Relaxed point defects in CuInMo3O8 (P63mc)

Each is one defect in a periodic cell, named by the atoms that it adds and removes. Nearby atoms may have rearranged, and its site needn't be the most stable one. Unless it was free, the lattice is the bulk crystal's, which may come from another functional.

Mo in place of one O atom (Cu6In6Mo19O47, charge -1, atomic moments summing to 0.9 μB), loosely relaxed in r2SCAN:
78
Lattice="8.6452 4.9913 0 0 9.9826 0 0 0 10.375" pbc="T T T"
In 0.009 6.651 0.176
In 5.775 6.657 0.169
O 4.312 10.81 1.22
O 1.475 0.865 1.278
O 2.901 3.259 1.316
O 1.472 5.752 1.405
O 4.289 5.783 1.396
O 7.274 5.83 1.398
O 0.03 8.373 1.394
O 5.758 8.364 1.37
O 7.157 10.803 1.368
O 0.013 3.326 1.595
O 5.768 3.346 1.575
O 2.877 8.303 1.577
Mo 4.151 4.249 2.624
Mo 7.417 4.285 2.594
Mo 2.871 6.421 2.605
Mo 1.31 9.284 2.627
Mo 4.476 9.265 2.598
Mo 7.022 9.262 2.599
Mo 5.734 11.452 2.591
Mo 0.052 1.509 2.667
Mo 1.609 4.178 2.677
Mo 2.904 11.579 2.673
O 4.235 7.514 3.734
O 7.259 7.542 3.741
O 8.623 9.911 3.738
O 7.124 12.544 3.733
O 5.763 4.894 3.753
O 1.531 7.526 3.755
O 2.903 9.849 3.888
O 4.42 12.526 3.851
O 0.005 9.967 4.045
O 5.752 9.991 4.005
O 2.896 5.001 4.05
Cu 5.764 6.655 4.797
Cu 8.634 11.653 4.788
Cu 2.153 2.105 4.911
In 2.884 8.249 5.306
In 8.622 8.334 5.259
In 5.813 13.334 5.297
O 1.426 4.223 6.616
O 4.314 4.199 6.573
O 8.581 6.636 6.614
O 2.885 6.651 6.646
O 1.401 9.136 6.575
O 4.362 9.124 6.56
O 7.212 9.147 6.604
O 5.802 11.623 6.555
O 7.204 14.138 6.641
O 2.839 1.689 6.67
O 5.764 6.642 6.77
O 0.011 6.658 6.766
Mo 1.241 0.717 7.735
Mo 2.881 3.556 7.737
Mo 4.512 10.704 7.697
Mo 1.613 5.733 7.823
Mo 4.158 5.72 7.812
Mo 7.367 5.716 7.819
Mo 0.004 8.511 7.808
Mo 5.769 8.513 7.785
Mo 7.038 10.714 7.784
O 1.5 2.462 8.841
O 2.887 10.055 8.816
O 4.265 12.438 8.815
O 4.418 7.44 8.938
O 7.113 7.437 8.94
O 8.641 10.091 8.944
O 7.292 12.418 8.936
O 5.755 5.097 8.964
O 1.344 7.441 8.962
O 2.888 4.963 9.207
O 0.025 9.989 9.202
O 5.732 10.002 9.161
Cu 0.001 3.328 10.001
Cu 2.899 8.333 9.992
Cu 5.765 13.285 9.994
In 2.881 1.669 10.244

Mo in place of one Cu atom (Cu5In6Mo19O48, charge +3, atomic moments summing to 1.9 μB), loosely relaxed in r2SCAN:
78
Lattice="8.6452 4.9913 0 0 9.9826 0 0 0 10.375" pbc="T T T"
In 5.68 6.607 0.161
In 0 6.75 0.162
In 2.963 11.599 0.162
O 1.422 0.834 1.4
O 0.001 3.325 1.446
O 2.87 3.341 1.4
O 1.448 5.802 1.395
O 4.276 5.795 1.43
O 7.225 5.826 1.394
O 5.777 8.335 1.394
O 0 8.372 1.428
O 4.372 10.785 1.421
O 7.196 10.794 1.395
O 5.764 3.328 1.553
O 2.88 8.317 1.553
Mo 0.001 1.451 2.617
Mo 4.142 4.235 2.601
Mo 1.622 4.262 2.616
Mo 7.363 4.28 2.597
Mo 2.856 6.458 2.597
Mo 4.504 9.226 2.595
Mo 1.282 9.268 2.602
Mo 7.026 9.253 2.613
Mo 5.788 11.45 2.596
O 1.343 2.55 3.741
O 0 4.879 3.739
O 5.753 4.889 3.729
O 1.522 7.546 3.729
O 4.232 7.526 3.725
O 7.301 7.542 3.739
O 2.894 9.882 3.726
O 4.415 12.516 3.727
O 7.124 12.536 3.725
O 2.872 4.986 4.016
O 8.644 5 4.018
O 5.773 9.976 4.011
Cu 5.761 6.648 4.766
Cu 0.004 6.66 4.767
Cu 2.891 11.64 4.764
In 0 3.327 5.308
In 2.888 8.317 5.26
In 5.766 13.304 5.26
O 4.334 4.173 6.582
O 2.902 6.652 6.58
O 1.434 9.132 6.582
O 4.316 9.168 6.582
O 5.745 11.642 6.582
O 7.216 14.125 6.58
O 0 1.662 6.652
O 2.857 1.676 6.745
O 1.442 4.159 6.653
O 5.786 6.668 6.748
O 7.204 9.15 6.655
O 8.643 11.619 6.748
Mo 2.94 3.555 7.757
Mo 4.182 5.739 7.765
Mo 7.374 5.656 7.758
Mo 1.669 5.759 7.758
Mo 0.002 8.482 7.765
Mo 5.705 8.547 7.759
Mo 1.27 10.648 7.756
Mo 4.462 10.733 7.77
Mo 6.977 10.749 7.759
O 4.197 2.461 8.931
O 5.799 5.118 8.93
O 1.348 7.392 8.93
O 4.448 7.451 8.929
O 2.848 10.107 8.93
O 7.297 12.387 8.929
O 1.484 2.469 9.012
O 0.001 5.038 9.012
O 7.164 7.461 9.01
O 2.928 5.017 9.175
O -0.001 9.928 9.176
O 5.717 10.008 9.177
Mo 0 3.326 9.907
Cu 2.882 8.318 9.965
Cu 5.764 13.309 9.965

Mo in place of one Cu atom (Cu5In6Mo19O48, charge +1, atomic moments summing to 3.6 μB), loosely relaxed in r2SCAN:
78
Lattice="8.6452 4.9913 0 0 9.9826 0 0 0 10.375" pbc="T T T"
In 5.704 6.624 0.137
In 2.943 11.608 0.136
In 8.639 11.712 0.136
O 1.428 0.844 1.418
O 2.865 3.336 1.415
O 1.445 5.796 1.4
O 4.286 5.799 1.416
O 7.233 5.834 1.397
O 5.787 8.332 1.406
O 0.002 8.364 1.411
O 4.362 10.791 1.413
O 7.205 10.79 1.411
O 0.001 3.329 1.561
O 2.883 8.318 1.552
O 5.765 13.309 1.553
Mo 0.001 1.453 2.638
Mo 4.151 4.242 2.599
Mo 1.624 4.264 2.635
Mo 7.366 4.268 2.594
Mo 2.867 6.461 2.594
Mo 4.5 9.235 2.596
Mo 1.281 9.257 2.599
Mo 7.023 9.255 2.643
Mo 5.778 11.449 2.597
O 5.756 4.89 3.728
O 1.524 7.541 3.727
O 4.232 7.529 3.726
O 2.889 9.878 3.733
O 4.413 12.523 3.729
O 7.122 12.535 3.728
O 1.352 2.549 3.76
O 0.003 4.889 3.756
O 7.295 7.537 3.756
O 2.891 4.999 4.016
O 5.753 9.987 4.019
O 8.642 14.96 4.017
Cu 5.757 6.648 4.779
Cu 0.001 6.662 4.784
Cu 2.893 11.639 4.78
In 0.002 3.329 5.329
In 2.883 8.316 5.282
In 5.763 13.305 5.283
O 1.46 4.179 6.597
O 4.333 4.181 6.568
O 2.901 6.646 6.579
O 8.638 6.626 6.587
O 1.425 9.125 6.569
O 4.32 9.177 6.568
O 7.174 9.161 6.569
O 5.738 11.633 6.567
O 7.225 14.127 6.575
O 2.869 1.667 6.748
O 5.767 6.661 6.746
O 8.64 11.634 6.751
Mo 2.919 3.54 7.769
Mo 1.649 5.748 7.763
Mo 4.159 5.724 7.765
Mo 7.377 5.674 7.754
Mo 0.001 8.502 7.772
Mo 5.723 8.553 7.756
Mo 1.269 10.671 7.763
Mo 4.479 10.723 7.778
Mo 6.988 10.729 7.766
O 4.216 2.449 8.936
O 5.792 5.121 8.935
O 1.344 7.401 8.938
O 4.446 7.445 8.93
O 7.177 7.474 8.923
O 8.64 10.013 8.945
O 2.864 10.095 8.932
O 7.298 12.402 8.931
O 1.481 2.464 8.961
O 2.902 5 9.187
O 5.744 9.992 9.193
O 8.644 14.952 9.186
Cu 5.766 3.329 9.965
Cu 2.884 8.315 9.964
Mo 8.638 8.314 9.963

Mo in place of one Cu atom (Cu5In6Mo19O48, charge +2, atomic moments summing to 0.9 μB), loosely relaxed in r2SCAN:
78
Lattice="8.6452 4.9913 0 0 9.9826 0 0 0 10.375" pbc="T T T"
In 5.665 6.607 0.148
In 2.961 11.599 0.148
In 8.639 11.753 0.15
O 1.42 0.837 1.402
O 2.867 3.341 1.402
O 1.444 5.807 1.395
O 4.275 5.796 1.434
O 7.218 5.827 1.395
O 5.771 8.334 1.395
O 8.642 8.318 1.448
O 4.365 10.789 1.418
O 7.194 10.797 1.392
O 8.644 13.362 1.434
O 5.759 3.331 1.561
O 2.876 8.319 1.56
Mo 4.135 4.237 2.606
Mo 1.619 4.264 2.614
Mo 7.358 4.283 2.599
Mo 8.641 6.447 2.615
Mo 2.852 6.458 2.602
Mo 4.502 9.232 2.596
Mo 1.28 9.272 2.607
Mo 7.02 9.255 2.611
Mo 5.782 11.449 2.595
O 1.337 2.554 3.743
O 5.75 4.892 3.733
O 4.235 7.528 3.723
O 7.294 7.543 3.733
O 1.531 7.553 3.737
O 2.89 9.889 3.723
O 8.642 9.874 3.726
O 4.41 12.519 3.728
O 7.12 12.537 3.722
O 2.865 4.988 4.019
O 8.637 5.005 4.018
O 5.769 9.981 4.008
Cu 0 6.657 4.758
Cu 5.762 6.656 4.782
Cu 2.882 11.644 4.785
In 2.91 8.328 5.279
In 8.636 8.325 5.318
In 5.764 13.306 5.269
O 0.001 1.653 6.649
O 4.332 4.178 6.574
O 2.901 6.636 6.57
O 1.433 9.132 6.57
O 4.31 9.185 6.558
O 7.214 9.199 6.594
O 5.735 11.653 6.575
O 7.228 14.121 6.572
O 1.451 4.148 6.653
O 0.016 6.638 6.732
O 2.859 1.674 6.75
O 5.794 6.646 6.759
Mo 6.976 10.749 7.738
Mo 2.953 3.548 7.76
Mo 7.374 5.647 7.763
Mo 4.181 5.745 7.785
Mo 1.673 5.755 7.75
Mo 0.007 8.478 7.761
Mo 5.738 8.517 7.786
Mo 1.279 10.642 7.756
Mo 4.481 10.711 7.756
O 4.194 2.467 8.939
O 5.813 5.102 8.931
O 1.355 7.381 8.928
O 4.402 7.404 8.943
O 2.849 10.106 8.94
O 7.31 12.4 8.931
O 1.481 2.468 9.015
O 0.004 5.047 9.013
O 7.185 7.442 9.03
O 2.921 5.007 9.178
O 0.009 9.922 9.175
O 5.741 10.002 9.176
Mo 0.001 3.337 9.893
Cu 2.878 8.32 9.975
Cu 5.765 13.304 9.977

Mo in place of one In atom (Cu6In5Mo19O48, charge +1, atomic moments summing to 1.8 μB), loosely relaxed in r2SCAN:
78
Lattice="8.6452 4.9913 0 0 9.9826 0 0 0 10.375" pbc="T T T"
In 2.868 1.672 0.105
In 5.771 6.663 0.101
In 8.642 11.635 0.102
O 1.428 0.849 1.443
O 2.862 3.331 1.443
O 1.433 5.805 1.438
O 4.307 5.815 1.393
O 7.217 5.84 1.437
O 0 8.338 1.392
O 5.785 8.321 1.443
O 4.34 10.805 1.384
O 7.214 10.797 1.445
O 5.765 3.33 1.529
O 2.881 8.317 1.529
O 0.002 3.329 1.602
Mo 1.621 4.266 2.628
Mo 4.159 4.266 2.588
Mo 8.643 6.449 2.628
Mo 2.891 6.46 2.584
Mo 1.267 9.24 2.588
Mo 4.487 9.26 2.584
Mo 7.026 9.254 2.632
Mo 5.752 11.45 2.585
Mo 7.378 14.233 2.583
O 4.417 2.55 3.725
O 5.763 4.879 3.726
O 1.539 7.545 3.727
O 4.228 7.543 3.724
O 2.883 9.874 3.725
O 7.109 12.533 3.725
O 1.324 2.564 3.829
O 7.324 7.559 3.832
O 8.644 9.845 3.835
O 2.911 5.01 4.012
O 5.731 10.001 4.012
O 8.644 14.941 4.011
Cu 2.882 1.664 4.741
Cu 0.001 6.664 4.739
Cu 5.753 6.651 4.74
Mo 0.008 3.325 5.296
In 2.888 8.319 5.301
In 5.768 13.307 5.301
O 0.005 1.715 6.575
O 1.399 4.131 6.577
O 4.303 4.163 6.576
O 7.223 4.175 6.58
O 2.878 6.634 6.58
O 7.256 9.122 6.571
O 1.429 9.167 6.576
O 4.347 9.157 6.582
O 5.771 11.624 6.581
O 0.004 6.655 6.715
O 5.767 6.653 6.715
O 2.889 11.643 6.719
Mo 1.269 0.746 7.757
Mo 2.871 3.521 7.758
Mo 1.603 5.713 7.758
Mo 4.15 5.72 7.759
Mo 7.382 5.74 7.758
Mo 0.004 8.521 7.76
Mo 5.785 8.51 7.755
Mo 4.502 10.712 7.766
Mo 7.049 10.702 7.755
O 1.527 2.446 8.924
O 4.221 2.445 8.912
O 0.003 5.092 8.923
O 5.772 5.104 8.908
O 1.348 7.424 8.91
O 4.428 7.437 8.908
O 7.119 7.435 8.921
O 2.876 10.097 8.913
O 7.302 12.413 8.909
O 0.003 0.01 9.171
O 2.876 4.986 9.171
O 5.781 9.973 9.171
Cu 5.76 3.327 9.918
Cu 2.88 8.321 9.918
Cu 0.002 3.326 9.997

Mo in place of one In atom (Cu6In5Mo19O48, charge +2, atomic moments summing to 0.9 μB), loosely relaxed in r2SCAN:
78
Lattice="8.6452 4.9913 0 0 9.9826 0 0 0 10.375" pbc="T T T"
In 2.858 1.678 0.105
In -0.001 6.638 0.101
In 5.777 6.665 0.101
O 4.305 5.815 1.389
O 4.337 10.808 1.376
O 8.643 13.332 1.388
O 1.424 0.856 1.455
O 2.853 3.33 1.455
O 5.763 3.333 1.522
O 1.425 5.802 1.452
O 7.215 5.849 1.451
O 2.878 8.318 1.522
O 5.788 8.32 1.45
O 7.217 10.796 1.452
O 0.003 3.327 1.618
Mo 1.626 4.27 2.64
Mo 4.159 4.272 2.587
Mo 8.642 6.442 2.64
Mo 2.893 6.46 2.582
Mo 1.262 9.237 2.586
Mo 4.483 9.266 2.577
Mo 7.018 9.26 2.637
Mo 5.745 11.452 2.579
Mo 7.38 14.232 2.583
O 4.416 2.551 3.72
O 5.761 4.876 3.726
O 1.54 7.547 3.726
O 4.225 7.544 3.721
O 2.882 9.875 3.72
O 7.106 12.535 3.722
O 1.322 2.565 3.863
O 7.315 7.565 3.864
O 8.635 9.848 3.865
O 2.92 5.018 4.014
O 5.719 10.009 4.006
O 8.643 14.93 4.014
Cu 5.748 6.66 4.732
Cu 2.889 11.643 4.739
Cu 8.642 11.654 4.731
Mo 0.011 3.323 5.301
In 2.89 8.323 5.299
In 5.765 13.304 5.3
O 0.014 1.711 6.567
O 1.407 4.125 6.568
O 4.307 4.162 6.58
O 7.223 4.172 6.581
O 2.88 6.635 6.58
O 7.264 9.118 6.554
O 1.431 9.164 6.579
O 4.348 9.157 6.584
O 5.772 11.623 6.584
O 0.003 6.648 6.706
O 5.772 6.657 6.707
O 2.894 11.641 6.721
Mo 1.269 0.744 7.755
Mo 2.872 3.523 7.756
Mo 1.604 5.712 7.753
Mo 4.151 5.721 7.753
Mo 7.382 5.739 7.753
Mo 0.004 8.519 7.754
Mo 5.789 8.515 7.752
Mo 4.512 10.705 7.769
Mo 7.047 10.696 7.751
O 1.525 2.448 8.915
O 4.22 2.447 8.917
O 0.005 5.084 8.908
O 5.776 5.106 8.908
O 1.349 7.419 8.908
O 4.439 7.44 8.907
O 7.127 7.437 8.907
O 2.874 10.097 8.916
O 7.305 12.402 8.908
O 0.002 0.01 9.165
O 2.875 4.986 9.166
O 5.79 9.968 9.175
Cu 5.754 3.325 9.905
Cu 2.879 8.327 9.905
Cu 0 3.328 10

In in place of one O atom (Cu6In7Mo18O47, charge +1, atomic moments summing to 1.9 μB), loosely relaxed in r2SCAN:
78
Lattice="8.6452 4.9913 0 0 9.9826 0 0 0 10.375" pbc="T T T"
In 2.855 1.651 0.125
In 5.777 6.647 0.121
In 8.643 11.682 0.132
O 2.859 3.336 1.405
O 1.462 5.828 1.398
O 4.324 5.796 1.407
O 7.242 5.816 1.395
O 5.791 8.329 1.407
O 4.329 10.792 1.398
O 7.187 10.826 1.406
O 1.421 0.853 1.451
O 5.718 3.312 1.513
O 2.939 8.29 1.521
O 8.639 8.349 1.507
O 8.63 13.311 1.481
Mo 4.131 4.242 2.584
Mo 1.605 4.275 2.578
Mo 7.297 4.261 2.578
Mo 2.897 6.448 2.582
Mo 8.619 6.528 2.595
Mo 1.331 9.233 2.563
Mo 4.516 9.24 2.582
Mo 7.04 9.272 2.582
Mo 5.745 11.445 2.58
O 4.374 2.525 3.72
O 0.001 4.927 3.725
O 4.278 7.513 3.708
O 7.067 12.545 3.749
O 1.319 2.573 3.757
O 5.719 4.86 3.762
O 1.595 7.529 3.753
O 7.304 7.575 3.763
O 2.935 9.833 3.757
O 2.872 4.986 3.998
O 5.769 9.989 3.999
Cu 0.005 6.72 4.778
Cu 5.767 6.651 4.804
Cu 2.841 11.611 4.787
In 0.022 9.946 4.917
In 5.665 3.27 5.314
In 0.003 3.44 5.32
In 2.991 8.257 5.307
O 0.005 1.566 6.422
O 1.379 9.184 6.443
O 7.282 14.178 6.434
O 1.456 4.178 6.628
O 4.302 4.162 6.625
O 2.893 6.635 6.627
O 4.348 9.153 6.628
O 7.193 9.168 6.626
O 5.755 11.626 6.626
O 2.878 1.661 6.761
O 0.002 6.661 6.757
O 5.771 6.652 6.765
Mo 2.876 3.523 7.81
Mo 1.615 5.733 7.811
Mo 4.158 5.718 7.81
Mo 7.381 5.721 7.822
Mo 0.003 8.517 7.826
Mo 5.773 8.515 7.81
Mo 1.27 10.712 7.822
Mo 4.49 10.71 7.811
Mo 7.033 10.724 7.808
O 1.514 2.445 8.932
O 4.212 2.431 8.947
O 0.001 5.124 8.948
O 5.773 5.082 8.934
O 4.431 7.425 8.946
O 7.131 7.434 8.933
O 1.36 7.45 8.942
O 2.874 10.072 8.939
O 7.286 12.441 8.935
O 2.884 4.991 9.222
O 0.002 9.982 9.232
O 5.766 9.983 9.222
Cu 0.003 3.351 9.939
Cu 5.747 13.299 9.944
Cu 2.886 8.318 9.953

In in place of one O atom (Cu6In7Mo18O47, charge +3), loosely relaxed in r2SCAN:
78
Lattice="8.6452 4.9913 0 0 9.9826 0 0 0 10.375" pbc="T T T"
In 5.798 6.634 0.11
In 0.002 6.7 0.111
In 2.841 11.621 0.112
O 1.398 0.806 1.412
O 2.867 3.335 1.384
O 1.459 5.829 1.379
O 4.321 5.806 1.385
O 7.24 5.801 1.414
O 5.777 8.328 1.383
O 4.326 10.795 1.378
O 7.191 10.822 1.383
O 8.644 13.358 1.412
O 0 3.327 1.481
O 2.88 8.318 1.487
O 5.764 13.309 1.482
Mo 1.61 4.271 2.548
Mo 2.895 6.448 2.549
Mo 4.508 9.242 2.548
Mo 5.751 11.443 2.548
Mo 4.141 4.246 2.553
Mo 7.319 4.226 2.577
Mo 8.644 6.521 2.577
Mo 1.326 9.215 2.582
Mo 7.037 9.263 2.552
O 1.324 2.562 3.73
O 0 4.915 3.686
O 5.76 4.853 3.731
O 4.255 7.525 3.687
O 1.56 7.554 3.729
O 7.321 7.559 3.73
O 2.884 9.846 3.727
O 4.389 12.515 3.687
O 7.088 12.543 3.729
O 2.879 4.989 3.962
O 5.763 9.984 3.961
Cu 5.789 6.642 4.747
Cu 0.003 6.68 4.752
Cu 2.863 11.623 4.754
In 8.639 4.998 4.972
In 0.005 3.461 5.296
In 2.997 8.253 5.297
In 5.651 13.24 5.297
O 1.385 9.183 6.45
O 0.002 1.601 6.452
O 7.261 14.172 6.452
O 1.459 4.173 6.615
O 4.305 4.164 6.612
O 2.888 6.633 6.611
O 4.345 9.156 6.613
O 7.191 9.163 6.611
O 5.761 11.624 6.614
O 2.884 1.665 6.733
O 0.001 6.653 6.732
O 5.766 6.653 6.728
Mo 1.288 0.743 7.808
Mo 2.885 3.526 7.789
Mo 1.616 5.724 7.789
Mo 4.153 5.723 7.785
Mo 7.358 5.734 7.811
Mo 0.001 8.495 7.808
Mo 5.766 8.515 7.786
Mo 4.496 10.714 7.79
Mo 7.034 10.713 7.788
O 1.493 2.432 8.896
O 0.001 5.139 8.95
O 5.794 5.068 8.902
O 4.454 7.411 8.939
O 7.153 7.422 8.902
O 1.363 7.472 8.895
O 2.855 10.057 8.895
O 7.286 12.465 8.897
O 4.194 12.403 8.952
O 2.885 4.992 9.201
O 0.002 9.981 9.198
O 5.765 9.979 9.201
Cu 0.005 3.35 9.917
Cu 2.891 8.313 9.92
Cu 5.748 13.295 9.916

In in place of one O atom (Cu6In7Mo18O47, charge -1, atomic moments summing to 1.8 μB), loosely relaxed in r2SCAN:
78
Lattice="8.6452 4.9913 0 0 9.9826 0 0 0 10.375" pbc="T T T"
In 2.876 1.664 0.106
In 5.765 6.653 0.105
In 8.641 11.65 0.106
O 2.857 3.345 1.386
O 1.471 5.836 1.378
O 4.32 5.793 1.386
O 7.178 5.837 1.431
O 0 8.286 1.437
O 5.789 8.336 1.384
O 1.469 10.829 1.438
O 4.327 10.784 1.379
O 7.177 10.828 1.387
O 5.686 3.283 1.498
O 0 3.416 1.497
O 2.959 8.274 1.498
Mo -0.001 1.524 2.538
Mo 1.32 9.218 2.542
Mo 7.325 14.21 2.539
Mo 4.133 4.243 2.575
Mo 1.608 4.286 2.569
Mo 2.904 6.448 2.571
Mo 4.514 9.235 2.57
Mo 7.036 9.273 2.574
Mo 5.739 11.439 2.572
O 4.364 2.519 3.703
O 1.336 2.625 3.739
O 5.704 4.837 3.74
O 0 4.945 3.702
O 1.601 7.511 3.742
O 4.282 7.51 3.704
O 7.307 7.615 3.74
O 2.941 9.827 3.739
O 7.044 12.502 3.741
O 2.878 4.992 3.993
O 5.762 9.984 3.994
Cu 5.808 6.631 4.761
Cu 0.002 6.667 4.781
In 0.002 9.981 4.827
Cu 2.846 11.622 4.761
In 0.004 3.423 5.292
In 2.969 8.267 5.29
In 5.684 13.259 5.291
O 0.001 1.55 6.357
O 1.344 9.206 6.356
O 7.305 14.198 6.358
O 1.451 4.178 6.604
O 4.304 4.157 6.6
O 2.894 6.636 6.603
O 4.344 9.149 6.603
O 7.197 9.169 6.601
O 5.753 11.628 6.603
O 2.878 1.661 6.736
O 0.001 6.662 6.747
O 5.769 6.652 6.736
Mo 2.871 3.521 7.791
Mo 1.618 5.737 7.796
Mo 4.163 5.713 7.791
Mo 7.394 5.715 7.79
Mo 0.003 8.537 7.789
Mo 5.778 8.512 7.791
Mo 1.255 10.705 7.786
Mo 4.484 10.706 7.792
Mo 7.03 10.728 7.793
O 1.538 2.457 8.932
O 0.002 5.098 8.912
O 5.752 5.094 8.931
O 1.356 7.423 8.939
O 4.416 7.433 8.912
O 7.109 7.446 8.932
O 2.894 10.089 8.938
O 4.231 12.424 8.909
O 7.285 12.415 8.932
O 2.885 4.989 9.206
O 0.004 9.983 9.214
O 5.764 9.982 9.205
Cu 0.004 3.322 9.93
Cu 2.878 8.32 9.929
Cu 5.766 13.307 9.93

In in place of one O atom (Cu6In7Mo18O47, charge -3), loosely relaxed in r2SCAN:
78
Lattice="8.6452 4.9913 0 0 9.9826 0 0 0 10.375" pbc="T T T"
In 2.868 1.662 0.099
In 5.771 6.652 0.109
In 8.639 11.652 0.097
O 2.851 3.345 1.373
O 1.467 5.846 1.367
O 4.32 5.787 1.367
O 5.793 8.341 1.366
O 4.313 10.782 1.368
O 7.169 10.832 1.369
O 5.674 3.276 1.505
O -0.001 3.433 1.508
O 7.155 5.848 1.472
O 0.006 8.26 1.454
O 2.962 8.273 1.494
O 1.499 10.839 1.468
Mo 0.006 1.524 2.547
Mo 1.32 9.214 2.547
Mo 4.129 4.241 2.576
Mo 1.607 4.291 2.569
Mo 2.905 6.448 2.566
Mo 4.513 9.236 2.566
Mo 7.035 9.279 2.576
Mo 5.731 11.437 2.569
Mo 7.33 14.202 2.55
O 4.347 2.514 3.704
O 5.685 4.835 3.74
O 4.298 7.5 3.695
O 7.295 7.636 3.74
O 8.641 9.954 3.701
O 7.02 12.48 3.746
O 1.342 2.659 3.751
O 1.627 7.506 3.755
O 2.956 9.809 3.758
O 2.88 4.998 3.99
O 5.756 9.982 3.991
In 0.001 0.006 4.778
Cu 5.813 6.631 4.775
Cu 0.004 6.699 4.77
Cu 2.839 11.613 4.766
In 0.001 3.417 5.284
In 2.975 8.264 5.29
In 5.69 13.265 5.285
O 7.301 4.222 6.373
O 8.639 6.544 6.376
O 1.341 9.208 6.356
O 1.455 4.176 6.576
O 4.305 4.159 6.582
O 2.899 6.63 6.585
O 4.354 9.147 6.582
O 7.194 9.166 6.58
O 5.756 11.626 6.575
O 5.777 6.646 6.749
O 0.004 6.667 6.742
O 2.872 11.636 6.741
Mo 2.873 3.523 7.789
Mo 1.621 5.728 7.793
Mo 4.156 5.708 7.795
Mo 7.404 5.708 7.807
Mo 0.005 8.547 7.793
Mo 5.779 8.519 7.796
Mo 1.246 10.696 7.793
Mo 4.494 10.705 7.792
Mo 7.029 10.722 7.788
O 4.227 2.44 8.922
O 1.527 2.455 8.921
O 0 5.097 8.921
O 5.755 5.089 8.935
O 1.362 7.425 8.924
O 4.417 7.433 8.923
O 7.117 7.445 8.935
O 2.895 10.079 8.923
O 7.283 12.421 8.919
O 2.881 4.985 9.211
O 0.01 9.976 9.232
O 5.767 9.986 9.21
Cu 2.878 8.318 9.94
Cu 5.776 13.305 9.946
Cu 0.009 3.316 9.952

In in place of one O atom (Cu6In7Mo18O47, charge +2, atomic moments summing to 0.9 μB), loosely relaxed in r2SCAN:
78
Lattice="8.6452 4.9913 0 0 9.9826 0 0 0 10.375" pbc="T T T"
In 2.855 1.652 0.12
In 5.788 6.641 0.121
In 8.643 11.675 0.12
O 1.406 0.812 1.426
O 2.871 3.334 1.413
O 1.456 5.826 1.403
O 4.321 5.807 1.41
O 7.235 5.805 1.43
O 5.776 8.329 1.409
O -0.001 8.358 1.426
O 4.327 10.8 1.404
O 7.194 10.822 1.413
O 5.755 3.325 1.506
O 2.895 8.311 1.508
O 8.643 8.328 1.506
Mo 4.142 4.249 2.58
Mo 7.317 4.227 2.587
Mo 1.61 4.272 2.576
Mo 2.894 6.45 2.574
Mo 8.642 6.524 2.588
Mo 1.322 9.219 2.582
Mo 4.507 9.243 2.574
Mo 7.036 9.263 2.58
Mo 5.75 11.445 2.576
O 4.392 2.535 3.718
O 0.001 4.912 3.718
O 4.256 7.526 3.712
O 1.559 7.553 3.747
O 2.883 9.848 3.747
O 1.327 2.559 3.75
O 5.76 4.862 3.752
O 7.316 7.555 3.751
O 7.093 12.545 3.751
O 2.879 4.992 3.991
O 5.761 9.985 3.991
Cu 5.78 6.646 4.793
Cu 0.006 6.691 4.791
Cu 2.853 11.624 4.791
In 0.009 9.978 4.967
In 0.002 3.447 5.326
In 2.989 8.258 5.321
In 5.662 13.25 5.326
O 0.002 1.582 6.436
O 1.375 9.19 6.438
O 7.277 14.183 6.436
O 1.458 4.178 6.627
O 4.301 4.165 6.626
O 2.891 6.633 6.627
O 4.347 9.154 6.628
O 7.189 9.167 6.626
O 5.756 11.622 6.626
O 2.876 1.661 6.761
O 0 6.663 6.761
O 5.771 6.651 6.762
Mo 1.269 0.733 7.832
Mo 2.876 3.526 7.809
Mo 1.616 5.731 7.81
Mo 4.156 5.719 7.81
Mo 7.378 5.724 7.834
Mo 0.001 8.518 7.833
Mo 5.771 8.515 7.81
Mo 4.49 10.71 7.81
Mo 7.03 10.721 7.808
O 1.513 2.444 8.936
O 4.209 2.43 8.946
O 0.001 5.122 8.946
O 5.773 5.081 8.938
O 4.438 7.421 8.947
O 7.132 7.434 8.939
O 1.359 7.451 8.939
O 2.872 10.072 8.939
O 7.286 12.442 8.936
O 0.001 0 9.239
O 2.883 4.991 9.223
O 5.765 9.983 9.223
Cu 0.002 3.356 9.938
Cu 2.893 8.313 9.937
Cu 5.739 13.293 9.937
